Relaxed crystal structures

Ni3Cu (I4/mmm), relaxed in r2SCAN:
{"group": "I4/mmm", "cell": {"a": 3.507, "c": 6.966}, "sites": [["Ni", "2a", 0, 0, 0], ["Ni", "4d", 0, 0.5, 0.25], ["Cu", "2b", 0, 0, 0.5]]}

Ni3Si (I-4), relaxed in r2SCAN:
{"group": "I-4", "cell": {"a": 8.913, "c": 4.383}, "sites": [["Ni", "8g", 0.0763, 0.109, 0.2349], ["Ni", "8g", 0.3634, 0.0303, 0.9733], ["Ni", "8g", 0.1745, 0.22, 0.7586], ["Si", "8g", 0.2875, 0.043, 0.4767]]}

ScNi3 (P-4m2), relaxed in r2SCAN:
{"group": "P-4m2", "cell": {"a": 4.75, "c": 6.789}, "sites": [["Ni", "1a", 0, 0, 0], ["Ni", "4j", 0.248, 0, 0.6263], ["Ni", "4k", 0.2478, 0.5, 0.1278], ["Sc", "1c", 0.5, 0.5, 0.5], ["Sc", "2g", 0, 0.5, 0.7801]]}

YNi3 (P-4m2), relaxed in r2SCAN:
{"group": "P-4m2", "cell": {"a": 4.896, "c": 7.045}, "sites": [["Ni", "1a", 0, 0, 0], ["Ni", "4j", 0.245, 0, 0.6288], ["Ni", "4k", 0.2447, 0.5, 0.1277], ["Y", "1c", 0.5, 0.5, 0.5], ["Y", "2g", 0, 0.5, 0.7831]]}

YNi3 (I-42d), relaxed in r2SCAN:
{"group": "I-42d", "cell": {"a": 6.968, "c": 13.924}, "sites": [["Ni", "4a", 0, 0, 0], ["Ni", "16e", 0.6304, 0.6293, 0.3106], ["Ni", "16e", 0.8795, 0.8719, 0.3137], ["Y", "4b", 0, 0, 0.5], ["Y", "8d", 0.2157, 0.25, 0.125]]}

YNi3 (R3m), relaxed in r2SCAN:
{"group": "R3m", "cell": {"a": 4.926, "c": 24.19}, "sites": [["Ni", "3a", 0, 0, -0.002], ["Y", "3a", 0, 0, 0.5102], ["Y", "3a", 0, 0, 0.1196], ["Y", "3a", 0, 0, 0.641], ["Ni", "3a", 0, 0, 0.3216], ["Ni", "3a", 0, 0, 0.8209], ["Ni", "9b", 0.1643, 0.8357, 0.4029], ["Ni", "9b", 0.1649, 0.8351, 0.9064]]}

LuNi3 (P-4m2), relaxed in r2SCAN:
{"group": "P-4m2", "cell": {"a": 4.837, "c": 6.927}, "sites": [["Ni", "1a", 0, 0, 0], ["Ni", "4j", 0.2472, 0, 0.6272], ["Ni", "4k", 0.2468, 0.5, 0.128], ["Lu", "1c", 0.5, 0.5, 0.5], ["Lu", "2g", 0, 0.5, 0.7806]]}

YNi3 (P3m1), relaxed in r2SCAN:
{"group": "P3m1", "cell": {"a": 4.929, "c": 16.098}, "sites": [["Ni", "1c", "2/3", "1/3", 0.5149], ["Ni", "1b", "1/3", "2/3", -0.0015], ["Ni", "1c", "2/3", "1/3", -0.0017], ["Ni", "1c", "2/3", "1/3", 0.2482], ["Ni", "1a", 0, 0, 0.5014], ["Ni", "1b", "1/3", "2/3", 0.7505], ["Ni", "3d", 0.4996, 0.5004, 0.1202], ["Ni", "3d", 0.8312, 0.1688, 0.3782], ["Ni", "3d", 0.1644, 0.8356, 0.6236], ["Ni", "3d", 0.5007, 0.4993, 0.8769], ["Y", "1a", 0, 0, -0.0017], ["Y", "1a", 0, 0, 0.2081], ["Y", "1b", "1/3", "2/3", 0.2857], ["Y", "1b", "1/3", "2/3", 0.481], ["Y", "1c", "2/3", "1/3", 0.697], ["Y", "1a", 0, 0, 0.7883]]}

GdNi3 (P3m1), relaxed in r2SCAN:
{"group": "P3m1", "cell": {"a": 4.948, "c": 16.149}, "sites": [["Ni", "1c", "2/3", "1/3", 0.5149], ["Ni", "1b", "1/3", "2/3", -0.001], ["Ni", "1c", "2/3", "1/3", -0.0014], ["Ni", "1c", "2/3", "1/3", 0.2485], ["Ni", "1a", 0, 0, 0.5019], ["Ni", "1b", "1/3", "2/3", 0.751], ["Ni", "3d", 0.4997, 0.5003, 0.1203], ["Ni", "3d", 0.831, 0.169, 0.3789], ["Ni", "3d", 0.1647, 0.8353, 0.6237], ["Ni", "3d", 0.5005, 0.4995, 0.8778], ["Gd", "1a", 0, 0, -0.0012], ["Gd", "1a", 0, 0, 0.2081], ["Gd", "1b", "1/3", "2/3", 0.2866], ["Gd", "1b", "1/3", "2/3", 0.4812], ["Gd", "1c", "2/3", "1/3", 0.698], ["Gd", "1a", 0, 0, 0.7893]]}

GdNi3 (P63/mmc), relaxed in r2SCAN:
{"group": "P6_3/mmc", "cell": {"a": 4.945, "c": 16.172}, "sites": [["Gd", "2c", "1/3", "2/3", 0.25], ["Gd", "4f", "1/3", "2/3", 0.0425], ["Ni", "2a", 0, 0, 0], ["Ni", "2b", 0, 0, 0.25], ["Ni", "2d", "1/3", "2/3", 0.75], ["Ni", "12k", 0.8333, 0.6666, 0.1288]]}
